Relaxed surfaces of Ti2O3 (Immm)

Miller indices refer to the conventional cell with roughly a = 3.0 Å, b = 9.2 Å, c = 4.0 Å. A slab's termination, or an adsorbate's site, needn't be the most stable one. Unless it was free, the lattice is the bulk crystal's, which may come from another functional.

A (270) slab (96 O and 64 Ti atoms, net moment 2 μB), relaxed in r2SCAN+U:
160
Lattice="7.6704 0 0 0 26.5741 0 0 0 21.7259" pbc="T T F"
O 5.744 11.296 7.244
O 7.655 17.947 7.245
O 0.002 4.469 7.298
O 3.832 4.633 7.261
O 1.931 11.132 7.283
O 3.851 17.784 7.272
O 1.902 24.555 7.262
O 5.764 24.552 7.254
Ti 1.917 13.412 7.541
Ti 0.002 20.063 7.549
Ti 3.841 20.076 7.542
Ti 5.75 0.141 7.596
Ti 1.911 0.152 7.607
O 1.941 2.082 7.624
O 5.726 2.08 7.614
Ti 3.833 6.761 7.563
Ti 7.665 6.761 7.556
O 3.859 8.694 7.594
O 7.657 8.782 7.632
Ti 5.752 13.416 7.554
O 5.768 15.349 7.584
O 1.857 15.436 7.615
Ti 5.763 17.447 7.65
O 7.664 22.001 7.587
O 3.858 22.091 7.616
Ti 1.902 4.149 7.679
Ti 5.763 4.148 7.673
O 1.863 6.317 7.722
O 5.802 6.312 7.717
Ti 3.799 10.792 7.656
Ti 7.658 10.811 7.658
O 0.046 12.982 7.712
O 3.781 12.971 7.705
Ti 1.965 17.457 7.653
O 1.975 19.633 7.702
O 5.704 19.618 7.71
Ti 3.816 24.124 7.658
Ti 7.653 24.113 7.662
O 0 26.231 7.783
O 3.826 26.244 7.776
O 1.915 0.02 9.647
O 5.753 0.01 9.637
Ti 5.756 2.165 9.643
O 3.833 6.629 9.586
O 7.665 6.629 9.616
Ti 3.823 8.808 9.633
Ti 7.659 8.817 9.623
O 1.92 13.273 9.598
O 5.753 13.282 9.575
Ti 1.925 15.464 9.604
Ti 5.766 15.458 9.621
O 3.838 19.919 9.602
O 7.668 19.929 9.574
Ti 3.829 22.109 9.61
Ti 7.666 22.103 9.622
Ti 1.917 2.179 9.66
O 1.949 4.245 9.737
O 5.738 4.233 9.729
O 3.846 10.876 9.716
O 7.631 10.891 9.728
O 1.929 17.538 9.722
O 5.771 17.525 9.71
O 3.84 24.18 9.729
O 7.648 24.167 9.728
Ti 1.902 6.303 9.904
Ti 5.751 6.3 9.897
O 1.911 8.438 9.947
Ti 3.834 12.948 9.877
Ti 0.012 12.952 9.888
O 0.002 15.088 9.941
O 3.843 15.083 9.941
Ti 1.921 19.597 9.878
Ti 5.743 19.595 9.88
O 1.908 21.734 9.936
O 5.752 21.726 9.95
Ti 0.003 26.232 9.891
Ti 3.835 26.238 9.884
O 0.002 1.815 9.957
O 3.836 1.812 9.97
O 5.741 8.432 9.959
O 5.751 15.435 11.747
O 1.92 2.143 11.788
O 5.749 2.152 11.771
Ti 5.759 4.283 11.844
O 3.833 8.795 11.758
O 7.661 8.778 11.781
Ti 3.819 10.925 11.827
Ti 7.667 10.92 11.829
O 1.927 15.424 11.764
Ti 1.915 17.566 11.825
Ti 5.763 17.569 11.821
O 3.836 22.082 11.764
O 7.663 22.075 11.761
Ti 0.007 24.212 11.839
Ti 3.826 24.22 11.832
Ti 1.913 4.281 11.854
O 1.925 6.336 12.002
O 5.727 6.351 12.003
O 0.003 12.979 11.99
O 3.864 12.992 11.988
O 1.903 19.62 11.983
O 5.739 19.639 11.991
O 3.856 26.284 12.026
O 7.659 26.268 12.02
Ti 0.001 1.764 12.119
Ti 3.843 1.771 12.108
O 3.833 3.947 12.143
O 7.668 3.958 12.127
Ti 1.902 8.41 12.106
Ti 5.741 8.418 12.096
O 1.913 10.591 12.11
O 5.751 10.591 12.137
Ti 0.011 15.057 12.093
Ti 3.842 15.06 12.08
O 3.836 17.232 12.122
O 7.668 17.237 12.111
Ti 1.913 21.695 12.092
Ti 5.74 21.708 12.083
O 1.918 23.876 12.115
O 5.754 23.885 12.14
O 1.854 4.252 14.029
O 5.798 4.264 14.002
O 0.055 10.893 14.018
O 3.788 10.915 13.99
Ti 3.851 13.083 14.048
O 1.857 17.533 14.013
O 5.795 17.55 13.987
Ti 5.733 19.723 14.049
O 0.057 24.17 14.023
O 3.787 24.197 14.005
O 7.593 1.794 14.109
O 3.851 1.889 14.14
Ti 1.848 6.443 14.068
Ti 5.73 6.437 14.065
O 2.005 8.439 14.093
O 5.727 8.533 14.128
Ti 0.049 13.079 14.055
O 7.585 15.08 14.083
O 3.854 15.174 14.114
Ti 3.833 17.118 14.145
Ti 1.856 19.719 14.05
O 1.995 21.718 14.083
O 5.735 21.812 14.12
Ti 0.033 26.347 14.078
Ti 3.838 26.363 14.078
Ti 3.835 3.833 14.166
Ti 7.666 3.811 14.186
Ti 1.919 10.478 14.17
Ti 5.749 10.472 14.161
Ti 7.664 17.112 14.166
Ti 5.748 23.75 14.164
Ti 1.922 23.752 14.175
O 7.649 6.094 14.445
O 1.934 12.733 14.44
O 7.65 19.37 14.438
O 3.855 5.93 14.471
O 5.733 12.58 14.463
O 3.852 19.216 14.452
O 5.738 25.858 14.488
O 1.929 26.014 14.464

A (270) slab (96 O and 64 Ti atoms), relaxed in r2SCAN+U:
160
Lattice="7.6704 0 0 0 26.5741 0 0 0 21.7259" pbc="T T F"
O 0.007 4.607 6.008
O 3.819 4.609 6.011
O 1.911 11.121 6.03
O 5.747 11.281 5.999
O 3.846 17.897 6.011
O 7.65 17.896 6.016
O 5.756 24.398 6.031
O 1.917 24.57 6.002
Ti 1.919 0.123 6.313
Ti 5.762 0.131 6.302
O 1.915 2.056 6.347
Ti 7.669 6.788 6.336
Ti 1.913 13.414 6.301
Ti 5.751 13.412 6.314
O 5.743 15.344 6.347
Ti 0.002 20.062 6.341
O 5.724 2.141 6.376
Ti 1.923 4.171 6.413
Ti 5.757 4.185 6.41
Ti 3.833 6.789 6.36
O 3.849 8.721 6.36
O 7.642 8.719 6.359
Ti 0.009 10.797 6.413
Ti 3.814 10.8 6.407
O 1.873 15.433 6.376
Ti 1.96 17.461 6.414
Ti 5.779 17.46 6.415
Ti 3.836 20.084 6.361
O 0.023 21.997 6.362
O 3.813 22.011 6.363
Ti 3.853 24.091 6.411
Ti 7.655 24.076 6.411
O 1.915 6.29 6.526
O 5.747 6.306 6.521
O 0.043 12.963 6.468
O 3.778 12.967 6.455
O 1.924 19.583 6.521
O 5.748 19.581 6.526
O 7.619 26.248 6.455
O 3.885 26.252 6.467
O 5.75 13.275 8.334
O 1.918 26.565 8.335
Ti 1.919 2.164 8.383
Ti 5.761 2.168 8.368
O 3.828 6.659 8.398
O 7.666 6.653 8.377
Ti 3.832 8.819 8.387
Ti 7.666 8.823 8.393
O 1.915 13.265 8.354
Ti 1.92 15.456 8.371
Ti 5.764 15.451 8.383
O 3.834 19.946 8.401
O 7.666 19.937 8.383
Ti 3.832 22.107 8.39
Ti 7.667 22.107 8.394
O 5.752 26.547 8.355
O 1.916 4.23 8.48
O 5.75 4.241 8.483
O 3.838 10.878 8.455
O 7.641 10.881 8.46
O 1.917 17.528 8.489
O 5.75 17.516 8.481
O 0 24.168 8.46
O 3.819 24.164 8.46
Ti 1.912 6.298 8.629
Ti 5.748 6.302 8.626
Ti 3.832 12.944 8.638
Ti 1.915 19.588 8.626
Ti 5.749 19.585 8.631
Ti 0 26.228 8.645
Ti 3.845 26.23 8.639
O 0.005 1.795 8.702
O 3.833 1.792 8.711
O 1.913 8.447 8.703
O 5.747 8.449 8.704
Ti 0.009 12.941 8.651
O 3.839 15.079 8.709
O 7.669 15.081 8.706
O 1.915 21.733 8.709
O 5.749 21.735 8.703
O 1.92 2.153 10.521
O 5.75 2.151 10.527
O 3.828 8.79 10.519
O 7.667 8.781 10.529
O 1.923 15.436 10.532
O 5.751 15.441 10.518
O 3.831 22.076 10.521
O 7.668 22.067 10.531
Ti 1.911 4.288 10.59
Ti 5.758 4.29 10.585
Ti 3.831 10.936 10.598
Ti 7.664 10.931 10.606
Ti 1.917 17.578 10.586
Ti 5.762 17.576 10.59
Ti 3.833 24.223 10.6
Ti 7.668 24.216 10.606
O 3.84 13.003 10.746
O 7.659 12.99 10.75
O 0.001 26.276 10.745
Ti 3.844 1.781 10.847
O 1.923 6.355 10.77
O 5.732 6.352 10.77
Ti 1.914 8.413 10.839
Ti 5.747 8.412 10.837
O 1.913 10.574 10.827
Ti 3.84 15.067 10.848
O 1.915 19.641 10.773
O 5.733 19.639 10.773
Ti 1.916 21.699 10.841
Ti 5.749 21.699 10.839
O 1.916 23.86 10.832
O 3.834 26.292 10.751
Ti 0.001 1.775 10.86
O 3.832 3.957 10.894
O 7.669 3.969 10.875
O 5.747 10.581 10.851
Ti 0.01 15.065 10.863
O 3.834 17.241 10.896
O 7.669 17.256 10.876
O 5.75 23.868 10.851
O 0.003 10.929 12.714
O 3.828 10.947 12.697
O 0.005 24.214 12.714
O 3.831 24.234 12.701
O 1.86 4.265 12.773
O 5.8 4.271 12.767
Ti 1.896 6.432 12.82
Ti 5.762 6.44 12.817
Ti 0.033 13.055 12.822
Ti 3.86 13.062 12.814
O 1.862 17.553 12.78
O 5.8 17.558 12.763
Ti 1.899 19.719 12.822
Ti 5.766 19.725 12.82
Ti 0.033 26.339 12.819
Ti 3.857 26.348 12.816
O 7.634 1.799 12.855
O 3.828 1.891 12.884
Ti 3.834 3.821 12.915
Ti 7.667 3.815 12.929
O 1.941 8.51 12.866
O 5.718 8.52 12.87
Ti 1.921 10.439 12.867
Ti 5.75 10.453 12.892
O 7.619 15.087 12.857
O 3.831 15.177 12.884
Ti 0.003 17.103 12.929
Ti 3.836 17.108 12.918
O 1.943 21.795 12.869
O 5.722 21.806 12.871
Ti 1.923 23.725 12.871
Ti 5.751 23.74 12.893
O 3.83 5.949 13.229
O 7.666 6.121 13.199
O 1.926 12.625 13.218
O 5.732 12.621 13.221
O 3.833 19.235 13.23
O 7.667 19.405 13.202
O 1.928 25.909 13.221
O 5.736 25.911 13.218

A (270) slab with CO added as an adsorbate (1 C, 97 O and 64 Ti atoms), relaxed in r2SCAN+U with the first 40 atoms held:
162
Lattice="7.6704 0 0 0 26.5741 0 0 0 21.7259" pbc="T T F"
O 0.007 4.607 6.008
O 3.819 4.609 6.011
O 1.911 11.121 6.03
O 5.747 11.281 5.999
O 3.846 17.897 6.011
O 7.65 17.896 6.016
O 5.756 24.398 6.031
O 1.917 24.57 6.002
Ti 1.919 0.123 6.313
Ti 5.762 0.131 6.302
O 1.915 2.056 6.347
Ti 7.669 6.788 6.336
Ti 1.913 13.414 6.301
Ti 5.751 13.412 6.314
O 5.743 15.344 6.347
Ti 0.002 20.062 6.341
O 5.724 2.141 6.376
Ti 1.923 4.171 6.413
Ti 5.757 4.185 6.41
Ti 3.833 6.789 6.36
O 3.849 8.721 6.36
O 7.642 8.719 6.359
Ti 0.009 10.797 6.413
Ti 3.814 10.8 6.407
O 1.873 15.433 6.376
Ti 1.96 17.461 6.414
Ti 5.779 17.46 6.415
Ti 3.836 20.084 6.361
O 0.023 21.997 6.362
O 3.813 22.011 6.363
Ti 3.853 24.091 6.411
Ti 7.655 24.076 6.411
O 1.915 6.29 6.526
O 5.747 6.306 6.521
O 0.043 12.963 6.468
O 3.778 12.967 6.455
O 1.924 19.583 6.521
O 5.748 19.581 6.526
O 7.619 26.248 6.455
O 3.885 26.252 6.467
O 5.75 13.274 8.334
O 1.918 26.566 8.335
Ti 1.918 2.166 8.383
Ti 5.761 2.169 8.368
O 3.828 6.66 8.398
O 7.667 6.654 8.377
Ti 3.832 8.817 8.388
Ti 7.667 8.821 8.394
O 1.915 13.264 8.354
Ti 1.92 15.456 8.371
Ti 5.763 15.451 8.384
O 3.834 19.946 8.401
O 7.666 19.937 8.382
Ti 3.832 22.106 8.39
Ti 7.667 22.107 8.394
O 5.753 26.549 8.356
O 1.917 4.232 8.48
O 5.75 4.243 8.483
O 3.84 10.876 8.455
O 7.641 10.88 8.46
O 1.917 17.527 8.489
O 5.75 17.515 8.481
O 0.002 24.168 8.46
O 3.82 24.164 8.46
Ti 1.912 6.3 8.632
Ti 5.748 6.303 8.628
Ti 0.008 12.941 8.649
Ti 3.831 12.943 8.637
Ti 1.915 19.587 8.626
Ti 5.75 19.584 8.631
Ti -0.001 26.228 8.646
Ti 3.845 26.231 8.639
O 0.005 1.796 8.701
O 3.832 1.793 8.711
O 1.913 8.45 8.715
O 5.747 8.451 8.707
O 3.838 15.078 8.708
O 7.669 15.08 8.705
O 1.915 21.733 8.709
O 5.749 21.734 8.703
O 1.92 2.159 10.52
O 5.75 2.154 10.527
O 0 8.782 10.53
O 3.828 8.791 10.519
O 1.923 15.434 10.53
O 5.749 15.439 10.517
O 3.831 22.076 10.521
O 7.668 22.066 10.531
Ti 1.911 4.295 10.59
Ti 5.757 4.293 10.585
Ti 0.007 10.929 10.602
Ti 3.82 10.932 10.593
Ti 1.916 17.576 10.587
Ti 5.761 17.573 10.592
Ti 3.833 24.223 10.601
Ti 7.668 24.216 10.606
O 3.842 13.001 10.745
O 7.658 12.988 10.747
O 0.001 26.278 10.745
Ti 3.842 1.783 10.846
O 1.924 6.369 10.77
O 5.732 6.355 10.771
Ti 5.749 8.418 10.842
Ti 3.839 15.065 10.846
O 1.916 19.639 10.773
O 5.734 19.636 10.773
Ti 1.917 21.698 10.841
Ti 5.75 21.696 10.839
O 1.916 23.859 10.832
O 3.832 26.293 10.751
Ti 0 1.777 10.86
O 3.832 3.96 10.894
O 7.669 3.974 10.875
Ti 1.916 8.435 10.856
O 1.915 10.571 10.87
O 5.748 10.586 10.863
Ti 0.01 15.062 10.861
O 3.833 17.238 10.897
O 7.669 17.252 10.878
O 5.75 23.866 10.851
O 0.028 10.908 12.694
O 3.807 10.928 12.678
O 0.004 24.21 12.713
O 3.831 24.233 12.701
O 1.861 4.265 12.768
O 5.8 4.271 12.768
Ti 1.897 6.425 12.816
Ti 5.764 6.442 12.82
Ti 0.035 13.045 12.817
Ti 3.849 13.052 12.809
O 1.862 17.546 12.78
O 5.799 17.554 12.764
Ti 1.9 19.715 12.823
Ti 5.765 19.72 12.821
Ti 0.028 26.336 12.819
Ti 3.854 26.347 12.816
O 7.642 1.799 12.854
O 3.828 1.89 12.882
Ti 3.835 3.82 12.916
Ti 7.665 3.814 12.929
O 1.943 8.487 12.872
O 5.72 8.52 12.871
Ti 5.748 10.459 12.902
O 7.609 15.079 12.852
O 3.837 15.168 12.882
Ti 0.002 17.097 12.931
Ti 3.836 17.101 12.919
O 1.943 21.792 12.868
O 5.721 21.803 12.871
Ti 1.922 23.722 12.871
Ti 5.751 23.735 12.893
Ti 1.921 10.419 13.005
O 3.83 5.947 13.226
O 7.668 6.119 13.195
O 1.925 12.644 13.214
O 5.732 12.591 13.218
O 3.832 19.23 13.23
O 7.667 19.399 13.203
O 1.927 25.908 13.22
O 5.738 25.911 13.217
C 1.915 10.233 15.141
O 1.906 10.093 16.274

A (270) slab with CO added as an adsorbate (1 C, 97 O and 64 Ti atoms), relaxed in r2SCAN+U with the first 40 atoms held:
162
Lattice="7.6704 0 0 0 26.5741 0 0 0 21.7259" pbc="T T F"
O 0.007 4.607 6.008
O 3.819 4.609 6.011
O 1.911 11.121 6.03
O 5.747 11.281 5.999
O 3.846 17.897 6.011
O 7.65 17.896 6.016
O 5.756 24.398 6.031
O 1.917 24.57 6.002
Ti 1.919 0.123 6.313
Ti 5.762 0.131 6.302
O 1.915 2.056 6.347
Ti 7.669 6.788 6.336
Ti 1.913 13.414 6.301
Ti 5.751 13.412 6.314
O 5.743 15.344 6.347
Ti 0.002 20.062 6.341
O 5.724 2.141 6.376
Ti 1.923 4.171 6.413
Ti 5.757 4.185 6.41
Ti 3.833 6.789 6.36
O 3.849 8.721 6.36
O 7.642 8.719 6.359
Ti 0.009 10.797 6.413
Ti 3.814 10.8 6.407
O 1.873 15.433 6.376
Ti 1.96 17.461 6.414
Ti 5.779 17.46 6.415
Ti 3.836 20.084 6.361
O 0.023 21.997 6.362
O 3.813 22.011 6.363
Ti 3.853 24.091 6.411
Ti 7.655 24.076 6.411
O 1.915 6.29 6.526
O 5.747 6.306 6.521
O 0.043 12.963 6.468
O 3.778 12.967 6.455
O 1.924 19.583 6.521
O 5.748 19.581 6.526
O 7.619 26.248 6.455
O 3.885 26.252 6.467
O 5.748 13.275 8.336
O 1.916 26.566 8.335
Ti 1.916 2.165 8.384
Ti 5.759 2.168 8.369
O 3.829 6.662 8.399
O 7.667 6.657 8.378
Ti 3.833 8.82 8.387
Ti 7.667 8.825 8.393
O 1.916 13.261 8.355
Ti 1.921 15.46 8.37
Ti 5.758 15.456 8.382
O 3.834 19.943 8.403
O 7.667 19.936 8.381
Ti 3.832 22.104 8.392
Ti 7.667 22.105 8.395
O 5.752 26.55 8.356
O 1.915 4.233 8.48
O 5.748 4.244 8.483
O 3.843 10.879 8.457
O 7.653 10.884 8.461
O 1.909 17.523 8.476
O 5.758 17.511 8.471
O 0.005 24.168 8.461
O 3.821 24.164 8.462
Ti 1.914 6.299 8.63
Ti 5.75 6.302 8.627
Ti 0.004 12.947 8.642
Ti 3.828 12.945 8.637
Ti 1.915 19.582 8.626
Ti 5.75 19.58 8.63
Ti 3.843 26.23 8.64
Ti 7.667 26.227 8.647
O 0.002 1.797 8.703
O 3.83 1.793 8.712
O 1.915 8.45 8.705
O 5.749 8.453 8.706
O 3.837 15.08 8.713
O 7.666 15.078 8.713
O 1.917 21.731 8.711
O 5.748 21.733 8.704
O 1.918 2.16 10.522
O 5.748 2.156 10.529
O 3.831 8.8 10.52
O 7.669 8.793 10.53
O 1.923 15.424 10.531
O 5.753 15.427 10.521
O 3.832 22.073 10.526
O 7.668 22.069 10.529
Ti 1.909 4.293 10.591
Ti 5.756 4.293 10.586
Ti 3.834 10.942 10.595
Ti 7.667 10.943 10.602
Ti 1.939 17.581 10.597
Ti 5.744 17.576 10.604
Ti 3.834 24.221 10.604
Ti 7.669 24.214 10.608
O 3.84 13.008 10.747
O 7.668 26.279 10.747
Ti 3.839 1.782 10.848
O 1.925 6.365 10.771
O 5.732 6.36 10.771
Ti 1.917 8.421 10.84
Ti 5.751 8.418 10.836
O 1.915 10.586 10.828
O 7.658 13.004 10.75
Ti 0.006 15.077 10.846
Ti 3.836 15.084 10.848
O 1.902 19.645 10.771
O 5.753 19.639 10.773
Ti 1.915 21.698 10.844
Ti 5.749 21.695 10.841
O 1.917 23.859 10.835
O 3.831 26.292 10.753
Ti 7.667 1.777 10.863
O 3.83 3.961 10.895
O 7.667 3.978 10.876
O 5.749 10.592 10.852
O 0.001 17.231 10.886
O 3.837 17.221 10.896
O 5.749 23.866 10.856
O 3.829 10.971 12.702
O 7.669 10.961 12.713
O 1.946 17.563 12.694
O 5.723 17.566 12.697
O 0.003 24.205 12.713
O 3.83 24.225 12.706
O 1.859 4.274 12.771
O 5.799 4.276 12.768
Ti 1.901 6.438 12.822
Ti 5.768 6.442 12.818
Ti 3.835 13.081 12.795
Ti 7.669 13.084 12.811
Ti 1.927 19.682 12.822
Ti 5.743 19.69 12.821
Ti 0.006 26.326 12.822
Ti 3.835 26.341 12.82
O 7.651 1.804 12.856
O 3.828 1.892 12.884
Ti 3.833 3.821 12.917
Ti 7.667 3.81 12.93
O 1.94 8.529 12.867
O 5.72 8.532 12.87
Ti 1.916 10.456 12.866
Ti 5.748 10.456 12.89
O 3.834 15.14 12.883
O 7.666 15.166 12.879
Ti 0 17.101 12.923
O 1.912 21.779 12.871
O 5.757 21.789 12.874
Ti 1.918 23.708 12.876
Ti 5.749 23.72 12.898
Ti 3.836 17.062 13.038
O 3.83 5.956 13.228
O 7.665 6.135 13.196
O 1.919 12.664 13.195
O 5.743 12.66 13.205
O 7.668 19.24 13.238
O 3.835 19.298 13.233
O 1.925 25.911 13.222
O 5.738 25.907 13.222
C 3.802 16.829 15.169
O 3.759 16.638 16.295

A (270) slab with CO added as an adsorbate (1 C, 97 O and 64 Ti atoms), relaxed in r2SCAN+U with the first 40 atoms held:
162
Lattice="7.6704 0 0 0 26.5741 0 0 0 21.7259" pbc="T T F"
O 0.007 4.607 6.008
O 3.819 4.609 6.011
O 1.911 11.121 6.03
O 5.747 11.281 5.999
O 3.846 17.897 6.011
O 7.65 17.896 6.016
O 5.756 24.398 6.031
O 1.917 24.57 6.002
Ti 1.919 0.123 6.313
Ti 5.762 0.131 6.302
O 1.915 2.056 6.347
Ti 7.669 6.788 6.336
Ti 1.913 13.414 6.301
Ti 5.751 13.412 6.314
O 5.743 15.344 6.347
Ti 0.002 20.062 6.341
O 5.724 2.141 6.376
Ti 1.923 4.171 6.413
Ti 5.757 4.185 6.41
Ti 3.833 6.789 6.36
O 3.849 8.721 6.36
O 7.642 8.719 6.359
Ti 0.009 10.797 6.413
Ti 3.814 10.8 6.407
O 1.873 15.433 6.376
Ti 1.96 17.461 6.414
Ti 5.779 17.46 6.415
Ti 3.836 20.084 6.361
O 0.023 21.997 6.362
O 3.813 22.011 6.363
Ti 3.853 24.091 6.411
Ti 7.655 24.076 6.411
O 1.915 6.29 6.526
O 5.747 6.306 6.521
O 0.043 12.963 6.468
O 3.778 12.967 6.455
O 1.924 19.583 6.521
O 5.748 19.581 6.526
O 7.619 26.248 6.455
O 3.885 26.252 6.467
O 5.749 13.277 8.335
O 1.916 26.561 8.336
Ti 1.921 2.167 8.381
Ti 5.756 2.172 8.366
O 3.828 6.656 8.399
O 7.667 6.65 8.377
Ti 3.832 8.817 8.389
Ti 7.666 8.82 8.395
O 1.915 13.266 8.355
Ti 1.919 15.456 8.372
Ti 5.762 15.452 8.384
O 3.834 19.949 8.401
O 7.667 19.941 8.383
Ti 3.832 22.107 8.39
Ti 7.667 22.108 8.393
O 5.754 26.546 8.355
O 1.916 4.224 8.467
O 5.749 4.236 8.472
O 3.84 10.877 8.457
O 7.646 10.881 8.461
O 1.917 17.531 8.489
O 5.75 17.518 8.482
O 0.009 24.17 8.46
O 3.823 24.164 8.462
Ti 1.912 6.292 8.629
Ti 5.748 6.297 8.626
Ti 0.006 12.941 8.65
Ti 3.83 12.942 8.64
Ti 1.915 19.588 8.627
Ti 5.75 19.585 8.631
Ti 3.842 26.231 8.638
Ti 7.666 26.231 8.642
O 0.003 1.792 8.714
O 3.832 1.79 8.709
O 1.914 8.445 8.705
O 5.747 8.447 8.706
O 3.837 15.08 8.711
O 7.667 15.082 8.706
O 1.916 21.736 8.711
O 5.749 21.738 8.705
O 1.917 2.142 10.521
O 5.756 2.137 10.529
O 3.829 8.788 10.523
O 7.668 8.779 10.529
O 1.922 15.441 10.533
O 5.75 15.444 10.519
O 3.831 22.083 10.524
O 7.668 22.079 10.531
Ti 1.905 4.29 10.602
Ti 5.768 4.29 10.596
Ti 3.832 10.932 10.602
Ti 7.665 10.929 10.609
Ti 1.916 17.581 10.588
Ti 5.762 17.578 10.593
Ti 3.833 24.229 10.6
Ti 7.668 24.227 10.598
O 3.84 13.003 10.749
O 3.833 26.291 10.75
Ti 0 1.797 10.848
Ti 3.842 1.787 10.842
O 1.918 6.357 10.77
O 5.738 6.353 10.771
Ti 1.915 8.411 10.843
Ti 5.749 8.408 10.84
O 1.914 10.572 10.831
O 7.658 12.991 10.75
Ti 3.838 15.067 10.849
O 1.917 19.649 10.773
O 5.735 19.645 10.774
Ti 1.916 21.706 10.842
Ti 5.75 21.703 10.838
O 1.914 23.871 10.832
O 7.669 26.295 10.75
O 0 3.934 10.897
O 3.834 3.944 10.88
O 5.747 10.578 10.856
Ti 0.008 15.064 10.863
O 3.834 17.244 10.898
O 7.669 17.262 10.877
O 5.751 23.877 10.852
O 1.886 4.278 12.693
O 5.776 4.282 12.692
O 0.002 10.918 12.715
O 3.827 10.939 12.702
O 0 24.246 12.708
O 3.831 24.252 12.709
Ti 1.908 6.395 12.821
Ti 5.756 6.405 12.82
Ti 0.016 13.041 12.824
Ti 3.845 13.053 12.818
O 1.862 17.56 12.78
O 5.801 17.562 12.765
Ti 1.899 19.723 12.824
Ti 5.768 19.726 12.821
Ti 3.832 26.368 12.811
Ti 7.669 26.359 12.804
O 0.003 1.856 12.885
O 3.836 1.878 12.878
Ti 3.832 3.81 12.918
O 1.925 8.492 12.869
O 5.737 8.502 12.874
Ti 1.917 10.421 12.873
Ti 5.747 10.435 12.898
O 7.633 15.089 12.857
O 3.832 15.178 12.885
Ti 0.004 17.096 12.93
Ti 3.836 17.107 12.92
O 1.94 21.812 12.87
O 5.725 21.817 12.872
Ti 1.919 23.738 12.869
Ti 5.748 23.742 12.891
Ti 7.665 3.779 13.032
O 3.833 5.954 13.237
O 7.668 6.009 13.232
O 1.924 12.625 13.219
O 5.735 12.616 13.225
O 3.834 19.242 13.23
O 7.668 19.419 13.2
O 1.912 25.945 13.205
O 5.756 25.945 13.209
C 7.658 3.566 15.17
O 7.644 3.392 16.299
